Relaxed crystal structures

AgCuIn2Te4 (I-4), relaxed in HSEsol:
{"group": "I-4", "cell": {"a": 6.287, "c": 12.573}, "sites": [["Ag", "2a", 0, 0, 0], ["Cu", "2c", 0, 0.5, 0.25], ["In", "2b", 0, 0, 0.5], ["In", "2d", 0, 0.5, 0.75], ["Te", "8g", 0.2334, 0.2623, 0.1304]]}

CdIn2Te4 (I-4), relaxed in HSEsol:
{"group": "I-4", "cell": {"a": 6.26, "c": 12.365}, "sites": [["Cd", "2a", 0, 0, 0], ["In", "2b", 0, 0, 0.5], ["In", "2c", 0, 0.5, 0.25], ["Te", "8g", 0.2755, 0.2292, 0.1375]]}

MgIn2Te4 (I-4), relaxed in HSEsol:
{"group": "I-4", "cell": {"a": 6.252, "c": 12.379}, "sites": [["Mg", "2a", 0, 0, 0], ["In", "2b", 0, 0, 0.5], ["In", "2c", 0, 0.5, 0.25], ["Te", "8g", 0.2729, 0.229, 0.1362]]}

ZnIn2Te4 (I-4), relaxed in HSEsol:
{"group": "I-4", "cell": {"a": 6.116, "c": 12.283}, "sites": [["Zn", "2a", 0, 0, 0], ["In", "2b", 0, 0, 0.5], ["In", "2c", 0, 0.5, 0.25], ["Te", "8g", 0.2655, 0.215, 0.1326]]}

MgInAlTe4 (I-4), relaxed in HSEsol:
{"group": "I-4", "cell": {"a": 6.287, "c": 11.85}, "sites": [["Mg", "2a", 0, 0, 0], ["In", "2b", 0, 0, 0.5], ["Al", "2c", 0, 0.5, 0.25], ["Te", "8g", 0.2569, 0.2447, 0.1415]]}

MgInAlTe4 (I-4), relaxed in HSEsol:
{"group": "I-4", "cell": {"a": 6.156, "c": 12.143}, "sites": [["Mg", "2a", 0, 0, 0], ["Al", "2b", 0, 0, 0.5], ["In", "2c", 0, 0.5, 0.25], ["Te", "8g", 0.2861, 0.2397, 0.1312]]}

MgInAlTe4 (I-4), relaxed in HSEsol:
{"group": "I-4", "cell": {"a": 6.056, "c": 12.525}, "sites": [["In", "2a", 0, 0, 0], ["Al", "2b", 0, 0, 0.5], ["Mg", "2c", 0, 0.5, 0.25], ["Te", "8g", 0.2864, 0.2389, 0.131]]}

CaInAlTe4 (I-4), relaxed in HSEsol:
{"group": "I-4", "cell": {"a": 7.138, "c": 9.646}, "sites": [["Ca", "2a", 0, 0, 0], ["In", "2b", 0, 0, 0.5], ["Al", "2c", 0, 0.5, 0.25], ["Te", "8g", 0.2625, 0.28, 0.1568]]}

AgMg2InTe4 (I-4), relaxed in HSEsol:
{"group": "I-4", "cell": {"a": 6.407, "c": 12.9}, "sites": [["In", "2a", 0, 0, 0], ["Mg", "2b", 0, 0, 0.5], ["Ag", "2c", 0, 0.5, 0.25], ["Mg", "2d", 0, 0.5, 0.75], ["Te", "8g", 0.249, 0.2493, 0.1258]]}

BeInAlTe4 (I-4), relaxed in HSEsol:
{"group": "I-4", "cell": {"a": 5.955, "c": 11.661}, "sites": [["Be", "2a", 0, 0, 0], ["In", "2b", 0, 0, 0.5], ["Al", "2c", 0, 0.5, 0.25], ["Te", "8g", 0.2387, 0.212, 0.1322]]}

CdInAlTe4 (I-4), relaxed in HSEsol:
{"group": "I-4", "cell": {"a": 6.151, "c": 12.185}, "sites": [["Cd", "2a", 0, 0, 0], ["Al", "2b", 0, 0, 0.5], ["In", "2c", 0, 0.5, 0.25], ["Te", "8g", 0.2886, 0.2398, 0.1323]]}

CdInAlTe4 (I-4), relaxed in HSEsol:
{"group": "I-4", "cell": {"a": 6.292, "c": 11.85}, "sites": [["Cd", "2a", 0, 0, 0], ["In", "2b", 0, 0, 0.5], ["Al", "2c", 0, 0.5, 0.25], ["Te", "8g", 0.2592, 0.245, 0.1427]]}

ZnInAlTe4 (I-4), relaxed in HSEsol:
{"group": "I-4", "cell": {"a": 5.997, "c": 12.172}, "sites": [["Zn", "2a", 0, 0, 0], ["Al", "2b", 0, 0, 0.5], ["In", "2c", 0, 0.5, 0.25], ["Te", "8g", 0.2789, 0.226, 0.1275]]}

MgInGaTe4 (I-4), relaxed in HSEsol:
{"group": "I-4", "cell": {"a": 6.274, "c": 11.888}, "sites": [["Mg", "2a", 0, 0, 0], ["In", "2b", 0, 0, 0.5], ["Ga", "2c", 0, 0.5, 0.25], ["Te", "8g", 0.2573, 0.2443, 0.1414]]}

MgInGaTe4 (I-4), relaxed in HSEsol:
{"group": "I-4", "cell": {"a": 6.146, "c": 12.112}, "sites": [["Mg", "2a", 0, 0, 0], ["Ga", "2b", 0, 0, 0.5], ["In", "2c", 0, 0.5, 0.25], ["Te", "8g", 0.2879, 0.2385, 0.1321]]}

MgInGaTe4 (P3m1), relaxed in HSEsol:
{"group": "P3m1", "cell": {"a": 4.281, "c": 14.108}, "sites": [["Mg", "1a", 0, 0, 0.5], ["Te", "1b", "1/3", "2/3", 0.6047], ["In", "1b", "1/3", "2/3", 0.7948], ["Te", "1c", "2/3", "1/3", 0.8898], ["Te", "1c", "2/3", "1/3", 0.395], ["Ga", "1c", "2/3", "1/3", 0.2165], ["Te", "1b", "1/3", "2/3", 0.136]]}
